Relaxed point defects in Li4TaNb3O12 (R3)

Each is one defect in a periodic cell, named by the atoms that it adds and removes. Nearby atoms may have rearranged, and its site needn't be the most stable one. Unless it was free, the lattice is the bulk crystal's, which may come from another functional.

N in place of one O atom (Li16NNb12O47Ta4, charge +1, atomic moments summing to 1.4 μB), loosely relaxed in r2SCAN:
80
Lattice="-10.2736 0 0 -5.1368 -8.8972 0 -5.1368 -2.9657 9.2416" pbc="T T T"
Li -10.273 -8.895 0.03
Li -7.717 -4.423 0.015
Ta -5.203 -5.999 0.606
Ta -10.285 -5.925 0.676
Ta -7.696 -1.47 0.654
Ta -2.566 -1.484 0.665
O -4.254 -4.528 1.461
O -9.361 -1.272 1.549
O -11.841 -9.042 1.565
O -6.708 -9.045 1.57
O -9.614 -7.459 1.569
O -14.743 -7.444 1.575
O -6.818 -5.76 1.556
O -11.963 -5.742 1.568
O -9.322 -4.581 1.598
O -12.177 -3.031 1.558
O -7.077 -3.024 1.558
O -4.228 -1.296 1.558
Li -10.252 -2.901 2.18
Li -5.231 -2.9 2.245
Li -12.825 -7.445 2.281
Li -7.717 -7.432 2.288
Nb -13.111 -4.484 2.797
Nb -15.403 -8.907 2.986
Nb -10.255 -8.896 2.98
Nb -7.704 -4.46 2.985
O -13.726 -8.704 3.879
O -8.589 -8.729 3.879
O -6.119 -7.552 3.887
O -11.258 -7.541 3.88
O -13.523 -5.976 3.863
O -8.384 -6.003 3.881
O -6.035 -4.273 3.871
N -11.263 -4.188 3.901
O -8.712 -3.114 3.904
O -3.556 -3.101 3.871
O -10.922 -1.574 3.879
O -5.805 -1.551 3.868
Li -5.15 -5.935 4.635
Li -12.815 -1.502 4.587
Li -7.681 -1.468 4.572
Li -10.206 -6.058 4.688
Nb -12.822 -7.426 5.302
Nb -7.682 -7.426 5.296
Nb -5.147 -2.955 5.303
Nb -10.189 -2.913 5.374
O -11.813 -6.03 6.149
O -9.269 -10.517 6.197
O -14.374 -10.4 6.216
O -17.291 -8.973 6.192
O -12.131 -8.941 6.207
O -14.489 -7.224 6.196
O -9.358 -7.237 6.201
O -6.698 -6.069 6.196
O -14.738 -4.509 6.183
O -9.567 -4.497 6.2
O -11.907 -2.8 6.191
O -6.817 -2.78 6.197
Li -15.419 -8.853 6.911
Li -10.251 -8.897 6.865
Li -7.677 -4.463 6.902
Li -12.84 -4.448 6.87
Nb -17.966 -10.38 7.614
Nb -12.86 -10.369 7.622
Nb -15.395 -5.925 7.61
Nb -10.277 -5.945 7.622
O -16.3 -10.188 8.518
O -11.147 -10.213 8.499
O -8.706 -9.035 8.512
O -16.063 -7.487 8.501
O -10.972 -7.495 8.476
O -13.728 -5.736 8.504
O -8.6 -5.735 8.504
O -11.267 -4.588 8.519
O -6.143 -4.59 8.514
O -13.503 -3.037 8.497
O -8.37 -3.021 8.513
O -13.829 -9.027 8.556
Li -7.694 -7.41 9.139
Li -15.397 -3.002 9.24

N in place of one O atom (Li16NNb12O47Ta4, charge +3, atomic moments summing to 1.5 μB), loosely relaxed in r2SCAN:
80
Lattice="-10.2736 0 0 -5.1368 -8.8972 0 -5.1368 -2.9657 9.2416" pbc="T T T"
Li -5.13 -0.124 0.015
Li -10.254 -0.035 0.025
Ta -10.486 -6.152 0.502
Ta -5.233 -5.973 0.625
Ta -2.579 -1.435 0.638
Ta -7.712 -1.461 0.653
O -12.088 -5.818 1.439
O -12.233 -3.037 1.515
O -4.239 -1.271 1.537
O -9.377 -1.209 1.522
O -11.836 -9.078 1.59
O -6.724 -9.051 1.604
O -14.777 -7.411 1.621
O -9.625 -7.417 1.613
O -6.864 -5.704 1.559
O -4.302 -4.503 1.566
O -7.222 -3.086 1.579
Li -10.457 -2.622 2.098
O -9.899 -4.591 2.219
Li -5.259 -2.825 2.183
Li -12.845 -7.467 2.307
Li -7.741 -7.391 2.297
Nb -13.105 -4.455 2.757
Nb -15.387 -8.861 2.989
Nb -10.223 -8.898 2.999
Nb -7.584 -4.433 3.101
N -10.727 -4.55 3.179
O -10.884 -1.646 3.81
O -5.751 -1.607 3.846
O -13.729 -8.714 3.895
O -8.567 -8.728 3.901
O -11.244 -7.583 3.922
O -6.097 -7.555 3.936
O -13.432 -5.964 3.861
O -8.329 -5.995 3.902
O -5.938 -4.32 3.933
O -3.453 -3.136 3.928
O -8.588 -3.099 4.023
Li -12.766 -1.514 4.492
Li -12.734 -10.324 4.563
Li -10.167 -6.1 4.722
Li -15.339 -5.974 4.674
Nb -12.818 -7.397 5.304
Nb -7.665 -7.417 5.32
Nb -5.139 -2.952 5.329
Nb -10.184 -2.822 5.357
O -9.657 -4.496 6.128
O -11.928 -2.785 6.12
O -9.294 -10.446 6.205
O -17.269 -8.954 6.249
O -12.188 -8.955 6.241
O -14.498 -7.191 6.182
O -9.354 -7.229 6.196
O -6.694 -6.064 6.244
O -11.821 -6.043 6.177
O -14.714 -4.484 6.226
O -6.78 -2.754 6.227
O -14.442 -10.405 6.303
Li -15.423 -8.777 6.8
Li -10.301 -8.824 6.847
Li -12.807 -4.442 6.847
Li -7.716 -4.437 6.876
Nb -18.088 -10.389 7.533
Nb -15.381 -5.897 7.626
Nb -10.257 -5.917 7.597
Nb -12.848 -10.314 7.674
O -16.304 -10.319 8.501
O -10.913 -7.5 8.48
O -13.72 -5.752 8.52
O -8.585 -5.703 8.468
O -13.495 -3.047 8.484
O -8.373 -3.014 8.494
O -11.152 -10.215 8.553
O -8.7 -9.058 8.552
O -15.988 -7.496 8.577
O -11.276 -4.622 8.552
O -6.115 -4.582 8.553
O -13.814 -9.005 8.674
Li -12.751 -7.354 9.146
Li -7.67 -7.366 9.077

N in place of one O atom (Li16NNb12O47Ta4, atomic moments summing to 0.7 μB), loosely relaxed in r2SCAN:
80
Lattice="-10.2736 0 0 -5.1368 -8.8972 0 -5.1368 -2.9657 9.2416" pbc="T T T"
Li -10.272 -8.895 0.019
Li -5.142 -8.892 0.011
Li -7.716 -4.438 0.007
Ta -5.16 -5.942 0.64
Ta -10.282 -5.932 0.66
Ta -7.706 -1.476 0.663
Ta -2.566 -1.476 0.668
O -14.74 -7.451 1.545
O -11.953 -5.759 1.549
O -4.17 -4.568 1.516
O -11.848 -9.037 1.562
O -6.71 -9.03 1.565
O -9.614 -7.463 1.559
O -6.812 -5.746 1.555
O -9.312 -4.581 1.575
O -12.167 -3.014 1.553
O -7.054 -3.018 1.557
O -9.365 -1.282 1.56
O -4.226 -1.301 1.567
Li -10.273 -2.914 2.232
Li -12.847 -7.431 2.282
Li -7.716 -7.423 2.277
Li -5.16 -2.958 2.256
Nb -12.905 -4.465 2.929
Nb -15.407 -8.883 2.989
Nb -10.271 -8.9 2.981
Nb -7.706 -4.459 2.976
O -13.723 -8.696 3.866
O -8.596 -8.721 3.875
O -11.262 -7.55 3.885
O -6.127 -7.519 3.881
O -13.542 -5.987 3.886
O -8.387 -5.997 3.877
N -11.154 -4.283 3.889
O -6.045 -4.267 3.878
O -8.717 -3.102 3.872
O -3.566 -3.108 3.886
O -10.934 -1.492 3.908
O -5.819 -1.544 3.876
Li -12.86 -10.362 4.602
Li -10.252 -5.994 4.632
Li -5.145 -5.924 4.6
Li -12.827 -1.499 4.576
Nb -12.838 -7.405 5.296
Nb -7.695 -7.42 5.292
Nb -10.249 -2.988 5.312
Nb -5.139 -2.961 5.295
O -14.372 -10.47 6.177
O -9.276 -10.506 6.191
O -17.296 -8.966 6.187
O -12.15 -8.94 6.192
O -14.504 -7.238 6.209
O -9.368 -7.232 6.195
O -6.708 -6.063 6.199
O -11.832 -6.039 6.183
O -14.739 -4.51 6.192
O -9.547 -4.491 6.25
O -11.936 -2.813 6.179
O -6.803 -2.79 6.203
Li -15.403 -8.903 6.873
Li -10.276 -8.896 6.886
Li -12.852 -4.457 6.896
Li -7.68 -4.454 6.909
Nb -17.976 -10.38 7.605
Nb -12.862 -10.375 7.6
Nb -15.409 -5.933 7.612
Nb -10.263 -5.926 7.619
O -16.301 -10.194 8.499
O -11.168 -10.18 8.493
O -13.847 -9.025 8.525
O -8.703 -9.034 8.504
O -16.085 -7.48 8.51
O -10.948 -7.481 8.491
O -13.737 -5.739 8.511
O -8.595 -5.743 8.522
O -11.273 -4.585 8.523
O -6.141 -4.581 8.514
O -13.506 -3.036 8.498
O -8.37 -3.022 8.521
Li -7.711 -7.412 9.23

N in place of one O atom (Li16NNb12O47Ta4, charge +2, atomic moments summing to 0.7 μB), loosely relaxed in r2SCAN:
80
Lattice="-10.2736 0 0 -5.1368 -8.8972 0 -5.1368 -2.9657 9.2416" pbc="T T T"
Li -12.769 -4.493 0.01
Ta -5.172 -5.966 0.625
Ta -7.678 -1.476 0.648
Ta -10.238 -5.926 0.673
Ta -2.539 -1.511 0.705
O -11.825 -9.032 1.525
O -6.818 -5.739 1.539
O -9.353 -1.27 1.541
O -6.736 -9.023 1.608
O -14.785 -7.466 1.575
O -9.593 -7.461 1.575
O -11.891 -5.684 1.628
O -9.279 -4.567 1.558
O -4.215 -4.582 1.586
O -7.053 -3.001 1.584
O -4.221 -1.321 1.552
O -12.139 -3.02 1.666
Li -12.827 -7.394 2.128
Li -10.174 -2.919 2.147
Li -7.74 -7.385 2.286
Li -5.192 -2.939 2.293
Nb -15.493 -8.952 2.937
Nb -13.013 -4.501 2.92
Nb -10.246 -8.924 2.961
Nb -7.684 -4.472 2.958
O -13.659 -6.087 3.745
O -11.29 -7.576 3.84
O -8.327 -6.045 3.841
O -10.957 -1.639 3.85
O -13.749 -8.841 3.898
O -8.609 -8.728 3.902
O -6.096 -7.601 3.939
O -6.064 -4.24 3.897
O -8.844 -3.213 3.877
O -3.553 -3.094 3.909
O -5.817 -1.557 3.856
Li -10.096 -6.206 4.517
Li -7.694 -1.634 4.541
Li -5.17 -5.904 4.606
N -11.617 -4.74 4.624
Li -12.839 -1.49 4.627
Nb -12.957 -7.566 5.094
Nb -7.675 -7.411 5.312
Nb -5.119 -2.916 5.313
Nb -10.25 -2.942 5.366
O -11.857 -5.633 5.584
O -9.422 -7.169 6.149
O -14.411 -10.479 6.238
O -9.286 -10.467 6.224
O -17.299 -8.932 6.23
O -12.156 -8.84 6.235
O -14.461 -7.176 6.186
O -6.711 -6.052 6.213
O -14.761 -4.472 6.214
O -11.94 -2.714 6.231
O -6.827 -2.717 6.169
O -9.527 -4.455 6.298
Li -15.402 -8.859 6.947
Li -10.292 -8.835 6.859
Li -7.619 -4.386 6.872
Li -12.905 -4.312 6.967
Nb -12.838 -10.38 7.628
Nb -17.968 -10.348 7.642
Nb -15.386 -5.923 7.62
Nb -10.14 -5.903 7.64
O -11.143 -10.192 8.502
O -13.837 -9.028 8.528
O -16.052 -7.48 8.504
O -10.938 -7.45 8.451
O -13.709 -5.731 8.489
O -11.288 -4.613 8.455
O -13.501 -3.023 8.499
O -8.325 -3.038 8.536
O -16.308 -10.171 8.553
O -8.689 -8.993 8.566
O -8.55 -5.8 8.591
O -6.134 -4.6 8.56
Li -15.393 -11.853 9.238
Li -12.825 -7.399 9.208
Li -15.371 -2.978 9.198

N in place of one O atom (Li44NNb33O131Ta11, charge -1), loosely relaxed in r2SCAN:
220
Lattice="10.2736 -8.8972 0 -10.2736 -2.9657 9.2416 -2.5684 -10.38 -9.2416" pbc="T T T"
Li -2.564 -10.373 -9.232
Ta -0.003 -11.859 -8.585
O 6.129 -19.406 -7.691
O 6.045 -16.125 -7.686
O 3.558 -14.964 -7.687
O 0.667 -13.39 -7.693
O -1.662 -11.676 -7.688
O -1.896 -8.94 -7.688
Li 5.136 -17.791 -6.965
Li 2.563 -13.34 -6.969
Nb -0.006 -14.831 -6.269
Nb 5.137 -14.825 -6.267
Nb -2.572 -10.375 -6.267
O 4.242 -19.095 -5.372
O 1.57 -17.921 -5.375
O -0.695 -16.369 -5.386
O 4.454 -16.361 -5.367
O 1.669 -14.642 -5.38
O 6.808 -14.647 -5.367
O -0.993 -13.468 -5.374
O 4.148 -13.464 -5.374
O -3.249 -11.908 -5.367
O 1.891 -11.911 -5.378
O -0.895 -10.197 -5.372
O -3.561 -9.018 -5.371
O 1.578 -9.018 -5.368
O -0.683 -7.466 -5.365
Li 0.002 -11.86 -4.657
Li 2.554 -16.307 -4.635
Li -5.136 -11.857 -4.65
Li 5.138 -11.857 -4.65
Li -2.569 -7.413 -4.645
Nb -2.579 -13.359 -3.961
Nb 2.568 -13.34 -3.954
Nb 0.003 -17.775 -3.936
Nb 7.703 -13.346 -3.948
Nb -5.147 -8.894 -3.944
Nb -0.003 -8.897 -3.948
O -1.693 -17.614 -3.055
O 3.449 -17.621 -3.073
O -4.15 -16.431 -3.051
O 0.95 -16.419 -3.091
O -1.885 -14.885 -3.051
O 3.236 -14.877 -3.07
O -4.245 -13.164 -3.055
O 0.892 -13.156 -3.059
O -1.58 -11.993 -3.059
O 3.567 -11.981 -3.052
O 8.697 -11.986 -3.051
O 0.682 -10.434 -3.054
O 5.827 -10.432 -3.058
O -1.669 -8.717 -3.053
O 3.469 -8.715 -3.053
O -4.137 -7.538 -3.055
O 0.996 -7.537 -3.053
O -1.884 -5.986 -3.055
O 0.673 -19.34 -3.049
O 6.032 -13.166 -3.045
O -6.718 -11.979 -3.042
O -4.459 -10.434 -3.05
Li -2.568 -10.378 -2.351
Li 2.57 -10.377 -2.351
Li -5.135 -14.825 -2.348
Li 0.019 -14.831 -2.336
Li 5.115 -14.838 -2.337
Li -7.724 -10.357 -2.333
Li 7.707 -10.375 -2.347
Li 0 -5.932 -2.346
Nb 0.008 -20.752 -1.633
Nb -2.562 -16.316 -1.635
Nb 2.658 -16.306 -1.586
Nb -5.136 -11.861 -1.629
Nb -0.007 -11.867 -1.637
Nb 5.137 -11.859 -1.625
Nb -2.575 -7.403 -1.623
Nb 2.57 -7.417 -1.635
Nb -0.001 -2.963 -1.631
O -1.005 -19.406 -0.733
O -3.24 -17.857 -0.733
O 1.901 -17.894 -0.728
O -6.031 -16.121 -0.736
O -0.905 -16.125 -0.725
O -8.707 -14.956 -0.735
O -3.573 -14.96 -0.74
O 1.542 -14.943 -0.723
O -10.944 -13.408 -0.74
O -5.804 -13.413 -0.74
O -0.679 -13.401 -0.733
O 4.482 -13.361 -0.69
O -8.603 -11.686 -0.728
O -3.46 -11.671 -0.735
O 1.67 -11.667 -0.737
O 6.823 -11.652 -0.744
O -6.131 -10.525 -0.717
O -1.004 -10.508 -0.74
O 4.131 -10.496 -0.739
O 9.275 -10.502 -0.738
O -3.23 -8.958 -0.733
O 1.897 -8.956 -0.737
O 7.037 -8.951 -0.733
N -6.015 -7.199 -0.717
O -0.884 -7.22 -0.743
O 4.245 -7.218 -0.737
O 1.572 -6.059 -0.741
O -3.529 -6.04 -0.72
O -0.67 -4.507 -0.732
O 1.674 -2.771 -0.74
Li -5.134 -17.792 0.013
Li 0.017 -17.792 0.002
Li 2.569 -13.359 0.012
Li -7.7 -13.341 0.015
Li -2.565 -13.349 0.012
Li -5.125 -8.905 0.027
Li 0 -8.895 0.008
Li 5.138 -8.893 0.012
Li -2.573 -4.435 0.026
Li 2.569 -4.444 0.01
Ta 0.039 -14.827 0.646
Ta -2.567 -19.273 0.658
Ta -5.133 -14.828 0.655
Ta -7.716 -10.357 0.655
Ta -2.564 -10.379 0.659
Ta 2.568 -10.382 0.657
Ta 7.708 -10.378 0.659
Ta -5.159 -5.984 0.651
Ta 0.003 -5.935 0.657
Ta 5.137 -5.93 0.657
O -6.795 -14.646 1.549
O -1.649 -14.633 1.549
O -7.042 -11.916 1.55
O 0.994 -4.583 1.545
O -1.579 -17.93 1.558
O -4.463 -16.358 1.554
O 0.672 -16.359 1.567
O -9.288 -13.483 1.556
O -4.146 -13.483 1.553
O 0.99 -13.475 1.577
O -1.894 -11.906 1.558
O 3.235 -11.901 1.568
O -9.372 -10.198 1.568
O -4.222 -10.196 1.563
O 0.906 -10.194 1.55
O 6.048 -10.192 1.556
O -6.714 -9.048 1.588
O -1.578 -9.033 1.553
O 3.559 -9.035 1.553
O -4.445 -7.462 1.604
O 0.673 -7.463 1.552
O 5.807 -7.458 1.556
O -1.641 -5.751 1.568
O -6.786 -5.729 1.601
O 3.478 -5.747 1.552
O -4.109 -4.582 1.552
O -1.885 -2.999 1.556
Li -2.561 -16.301 2.268
Li -10.275 -11.861 2.278
Li -5.141 -11.861 2.269
Li 0.001 -11.858 2.28
Li 5.144 -11.875 2.264
Li -7.699 -7.41 2.276
Li -2.558 -7.413 2.288
Li 2.566 -7.415 2.276
Li -0.002 -2.967 2.276
Nb -2.556 -13.356 2.966
Nb -7.7 -13.333 2.966
Nb 2.57 -13.343 2.987
Nb -10.274 -8.896 2.977
Nb -5.128 -8.896 2.987
Nb 0.006 -8.898 2.977
Nb 5.133 -8.895 2.976
Nb -2.607 -4.45 2.955
O -0.992 -16.435 3.877
O -3.247 -14.886 3.873
O -6.028 -13.165 3.87
O -0.894 -13.166 3.879
O -3.554 -11.994 3.871
O 1.577 -11.977 3.885
O -5.812 -10.439 3.88
O -0.682 -10.436 3.876
O 4.457 -10.43 3.881
O -8.604 -8.715 3.883
O -3.458 -8.729 3.894
O 1.668 -8.725 3.86
O -6.126 -7.542 3.89
O -0.996 -7.54 3.874
O -8.387 -5.981 3.89
O -3.248 -5.987 3.886
O -6.033 -4.261 3.888
O -0.906 -4.255 3.865
O -3.565 -3.082 3.882
Li -0.001 -14.827 4.594
Li -7.701 -10.379 4.59
Li -2.564 -10.386 4.594
Li 2.569 -10.368 4.598
Li -5.136 -5.927 4.595
Li -0.01 -5.923 4.58
Nb -5.128 -11.865 5.288
Nb 0.004 -11.858 5.293
Nb -7.706 -7.413 5.297
Nb -2.564 -7.412 5.295
Nb -5.135 -2.959 5.298
O 0.679 -13.401 6.191
O -1.675 -11.68 6.191
O -4.141 -10.502 6.191
O 0.984 -10.503 6.198
O -7.022 -8.95 6.193
O -1.883 -8.95 6.197
O -9.381 -7.235 6.194
O -4.241 -7.231 6.194
O -6.715 -6.053 6.196
O -4.456 -4.5 6.195
O -6.812 -2.785 6.192
Li -5.135 -8.894 6.895
Li 0.001 -8.893 6.896
Li -7.708 -4.443 6.897
Nb -2.566 -10.377 7.608
Nb -5.135 -5.929 7.61
O -0.893 -10.184 8.507
O -3.571 -9.023 8.506
O -5.805 -7.474 8.507

Ru in place of one Nb atom (Li16Nb11O48RuTa4, charge -3), loosely relaxed in r2SCAN:
80
Lattice="-10.2736 0 0 -5.1368 -8.8972 0 -5.1368 -2.9657 9.2416" pbc="T T T"
Li -10.288 -8.844 0
Li -12.779 -4.466 0.008
Ta -10.277 -5.935 0.546
Ta -7.722 -1.486 0.636
Ta -2.559 -1.472 0.65
Ta -5.127 -5.931 0.654
O -9.591 -7.447 1.546
O -11.928 -5.752 1.542
O -9.289 -4.591 1.546
O -11.859 -9.052 1.592
O -6.717 -9.031 1.571
O -14.736 -7.464 1.564
O -6.79 -5.757 1.576
O -4.176 -4.573 1.576
O -12.183 -3.009 1.582
O -7.012 -3.001 1.572
O -9.369 -1.307 1.569
O -4.223 -1.319 1.574
Li -12.82 -7.385 2.259
Li -7.743 -7.407 2.262
Li -10.266 -3.003 2.253
Li -5.136 -2.966 2.352
Nb -10.283 -8.881 2.938
Nb -7.713 -4.446 2.941
Nb -15.403 -8.899 2.993
Nb -12.822 -4.455 2.959
O -13.73 -8.756 3.883
O -8.57 -8.715 3.87
O -11.279 -7.498 3.876
O -6.093 -7.526 3.888
O -13.541 -6.013 3.86
O -8.39 -6.01 3.882
O -11.134 -4.273 3.88
O -6.141 -4.231 3.924
O -3.523 -3.201 3.935
O -8.707 -3.067 3.873
O -10.985 -1.528 3.881
O -5.713 -1.451 3.939
Li -10.266 -5.929 4.562
Li -5.136 -5.834 4.615
Li -7.606 -1.539 4.63
Li -2.641 -1.518 4.614
Ru -5.137 -2.96 5.127
Nb -12.825 -7.395 5.278
Nb -7.733 -7.418 5.265
Nb -10.256 -2.976 5.281
O -14.437 -10.491 6.192
O -17.277 -8.948 6.186
O -12.157 -8.913 6.196
O -9.4 -7.259 6.199
O -14.508 -7.249 6.187
O -6.746 -6.087 6.208
O -11.86 -6.025 6.202
O -9.565 -4.516 6.195
O -11.902 -2.811 6.212
O -9.226 -10.57 6.288
O -14.814 -4.511 6.285
O -6.809 -2.713 6.272
Li -10.292 -8.97 6.871
Li -12.899 -4.396 6.872
Li -7.636 -4.434 6.872
Li -15.406 -8.897 6.959
Nb -12.802 -10.476 7.533
Nb -18.072 -10.355 7.519
Nb -15.351 -5.858 7.517
Nb -10.269 -5.933 7.621
O -16.306 -10.193 8.506
O -11.173 -10.166 8.543
O -13.843 -9.029 8.489
O -8.723 -8.984 8.535
O -16.08 -7.462 8.508
O -10.967 -7.457 8.526
O -13.693 -5.75 8.534
O -8.608 -5.773 8.528
O -11.24 -4.577 8.535
O -8.41 -3.062 8.534
O -6.165 -4.596 8.551
O -13.472 -3.037 8.551
Li -12.889 -7.462 9.237
Li -5.132 -2.965 9.204

Ru in place of one Nb atom (Li16Nb11O48RuTa4, charge -1, atomic moments summing to 1.9 μB), loosely relaxed in r2SCAN:
80
Lattice="-10.2736 0 0 -5.1368 -8.8972 0 -5.1368 -2.9657 9.2416" pbc="T T T"
Li -10.26 0 0.001
Ta -10.296 -5.928 0.598
Ta -5.126 -5.92 0.664
Ta -7.709 -1.487 0.658
Ta -2.574 -1.473 0.661
O -9.612 -7.456 1.542
O -11.85 -9.052 1.591
O -6.718 -9.032 1.565
O -14.739 -7.46 1.562
O -6.786 -5.752 1.574
O -11.937 -5.73 1.563
O -9.278 -4.602 1.552
O -4.163 -4.572 1.584
O -12.192 -3.004 1.584
O -7.022 -3.015 1.571
O -9.365 -1.305 1.569
O -4.229 -1.307 1.572
Li -12.833 -7.41 2.264
Li -7.729 -7.41 2.268
Li -10.275 -2.981 2.26
Li -5.153 -2.959 2.294
Nb -15.407 -8.896 2.986
Nb -10.273 -8.881 2.967
Nb -12.841 -4.455 2.978
Nb -7.714 -4.45 2.96
O -13.734 -8.732 3.88
O -8.583 -8.711 3.86
O -11.27 -7.52 3.874
O -6.108 -7.534 3.89
O -13.526 -5.996 3.869
O -8.388 -6.001 3.877
O -11.172 -4.268 3.877
O -6.073 -4.26 3.907
O -8.7 -3.094 3.873
O -10.963 -1.535 3.883
O -5.762 -1.487 3.939
O -3.584 -3.142 3.95
Li -10.269 -5.927 4.587
Li -5.136 -5.892 4.619
Li -7.663 -1.509 4.6
Li -2.613 -1.489 4.611
Ru -5.162 -2.977 5.177
Nb -12.836 -7.41 5.293
Nb -7.715 -7.411 5.284
Nb -10.267 -2.962 5.295
O -14.399 -10.51 6.188
O -17.303 -8.962 6.18
O -12.154 -8.944 6.193
O -14.504 -7.242 6.191
O -9.389 -7.247 6.194
O -6.736 -6.074 6.21
O -11.854 -6.047 6.198
O -14.757 -4.518 6.234
O -9.586 -4.514 6.187
O -11.917 -2.801 6.21
O -6.753 -2.772 6.2
O -9.257 -10.567 6.264
Li -15.422 -8.895 6.927
Li -10.274 -8.938 6.852
Li -12.871 -4.418 6.875
Li -7.674 -4.445 6.865
Nb -18.059 -10.377 7.56
Nb -12.8 -10.41 7.584
Nb -15.371 -5.852 7.557
Nb -10.269 -5.931 7.615
O -16.323 -10.175 8.502
O -11.16 -10.184 8.525
O -13.822 -9.059 8.501
O -8.714 -9.002 8.527
O -16.046 -7.463 8.495
O -10.952 -7.471 8.518
O -8.602 -5.75 8.517
O -13.709 -5.744 8.526
O -11.255 -4.582 8.529
O -6.148 -4.584 8.533
O -8.374 -3.044 8.498
O -13.482 -3.033 8.551
Li -15.426 -11.822 9.228
Li -17.93 -7.406 9.222
Li -12.861 -7.432 9.239

Ru in place of one Nb atom (Li16Nb11O48RuTa4, charge +1, atomic moments summing to 1.9 μB), loosely relaxed in r2SCAN:
80
Lattice="-10.2736 0 0 -5.1368 -8.8972 0 -5.1368 -2.9657 9.2416" pbc="T T T"
Li -10.255 -8.882 0.011
Li -12.833 -4.462 0.013
Li -7.717 -4.444 0.01
Ta -10.272 -5.926 0.656
Ta -5.137 -5.933 0.665
Ta -7.709 -1.47 0.66
Ta -2.554 -1.485 0.665
O -6.668 -9.061 1.619
O -11.864 -9.035 1.573
O -14.768 -7.475 1.607
O -9.617 -7.468 1.552
O -6.791 -5.757 1.568
O -11.929 -5.74 1.557
O -9.279 -4.593 1.561
O -4.143 -4.593 1.562
O -12.167 -3.014 1.561
O -7.056 -3.009 1.558
O -4.214 -1.291 1.561
O -9.373 -1.249 1.62
Li -7.722 -7.429 2.25
Li -12.843 -7.397 2.26
Li -10.268 -2.971 2.281
Li -5.137 -2.964 2.279
Ru -15.397 -8.892 2.908
Nb -10.27 -8.904 2.97
Nb -12.845 -4.442 2.97
Nb -7.694 -4.447 2.97
O -13.842 -8.765 3.858
O -8.592 -8.703 3.862
O -11.29 -7.56 3.879
O -6.039 -7.633 3.857
O -13.505 -6.001 3.865
O -8.345 -6.016 3.868
O -6.031 -4.267 3.869
O -11.169 -4.233 3.87
O -8.704 -3.105 3.879
O -3.559 -3.093 3.877
O -5.815 -1.541 3.869
O -10.912 -1.445 3.874
Li -7.7 -10.361 4.589
Li -15.387 -5.921 4.581
Li -10.272 -5.923 4.564
Li -7.696 -1.515 4.593
Nb -12.826 -7.386 5.293
Nb -7.744 -7.419 5.3
Nb -10.258 -2.97 5.295
Nb -5.132 -2.961 5.295
O -14.413 -10.508 6.193
O -9.281 -10.501 6.193
O -17.302 -8.961 6.169
O -12.177 -8.958 6.165
O -14.522 -7.24 6.161
O -9.383 -7.24 6.214
O -11.855 -6.057 6.215
O -6.704 -6.07 6.162
O -14.734 -4.512 6.184
O -9.6 -4.509 6.206
O -11.944 -2.777 6.172
O -6.807 -2.785 6.19
Li -15.411 -8.899 6.872
Li -10.287 -8.911 6.894
Li -12.855 -4.435 6.885
Li -7.694 -4.445 6.884
Nb -17.97 -10.38 7.603
Nb -12.837 -10.372 7.606
Nb -15.412 -5.937 7.598
Nb -10.269 -5.924 7.642
O -16.302 -10.188 8.497
O -11.164 -10.182 8.509
O -13.841 -9.028 8.507
O -8.706 -9.049 8.529
O -16.078 -7.483 8.491
O -10.941 -7.476 8.523
O -13.753 -5.727 8.522
O -8.597 -5.74 8.526
O -11.276 -4.577 8.539
O -6.135 -4.585 8.517
O -13.509 -3.032 8.51
O -8.346 -3.026 8.527
Li -10.269 -11.85 9.238

Ru in place of one Nb atom (Li16Nb11O48RuTa4, charge +3), loosely relaxed in r2SCAN:
80
Lattice="-10.2736 0 0 -5.1368 -8.8972 0 -5.1368 -2.9657 9.2416" pbc="T T T"
Li -10.244 -8.856 0.02
Li -12.835 -4.51 0.012
Li -7.775 -4.432 0.01
Ta -10.283 -5.93 0.643
Ta -5.168 -5.912 0.647
Ta -7.697 -1.469 0.651
Ta -2.577 -1.496 0.658
O -6.659 -9.062 1.639
O -11.905 -9.029 1.611
O -14.827 -7.514 1.638
O -9.656 -7.476 1.551
O -6.787 -5.787 1.618
O -11.935 -5.709 1.552
O -9.265 -4.614 1.553
O -4.149 -4.618 1.571
O -12.163 -2.979 1.615
O -7.079 -3.011 1.567
O -4.22 -1.279 1.57
O -9.381 -1.23 1.65
Li -7.807 -7.394 2.246
Li -12.812 -7.347 2.23
Li -10.253 -3.044 2.239
Li -5.148 -2.965 2.305
Ru -15.414 -8.895 2.879
Nb -10.283 -8.909 2.979
Nb -12.857 -4.44 2.974
Nb -7.704 -4.438 2.975
O -13.915 -8.766 3.807
O -6.013 -7.667 3.82
O -13.505 -6.042 3.845
O -10.936 -1.369 3.79
O -8.583 -8.674 3.853
O -11.304 -7.561 3.903
O -8.354 -6.013 3.888
O -6.051 -4.257 3.878
O -11.177 -4.228 3.893
O -8.762 -3.088 3.854
O -3.575 -3.107 3.883
O -5.817 -1.539 3.876
Li -10.277 -5.932 4.473
Li -7.792 -10.363 4.635
Li -15.365 -5.876 4.631
Li -7.692 -1.554 4.644
Nb -7.808 -7.398 5.331
Nb -12.787 -7.328 5.334
Nb -10.248 -3.057 5.338
Nb -5.146 -2.963 5.304
O -14.428 -10.495 6.123
O -17.301 -8.965 6.122
O -14.531 -7.235 6.13
O -9.275 -10.505 6.186
O -12.204 -8.947 6.154
O -6.717 -6.077 6.16
O -14.752 -4.515 6.187
O -11.937 -2.78 6.164
O -6.825 -2.774 6.188
O -9.415 -7.255 6.267
O -11.854 -6.014 6.265
O -9.564 -4.527 6.263
Li -15.419 -8.898 6.83
Li -10.308 -8.959 6.886
Li -12.899 -4.403 6.887
Li -7.652 -4.437 6.878
Nb -17.968 -10.375 7.598
Nb -12.862 -10.366 7.602
Nb -15.426 -5.95 7.6
Nb -10.277 -5.929 7.698
O -16.307 -10.188 8.487
O -11.182 -10.174 8.503
O -8.724 -9.069 8.542
O -13.859 -9.024 8.494
O -16.094 -7.487 8.486
O -13.77 -5.714 8.531
O -6.15 -4.593 8.526
O -13.505 -3.032 8.515
O -8.351 -3.022 8.531
O -10.98 -7.472 8.574
O -8.603 -5.771 8.577
O -11.259 -4.567 8.587
Li -5.149 -2.958 9.095
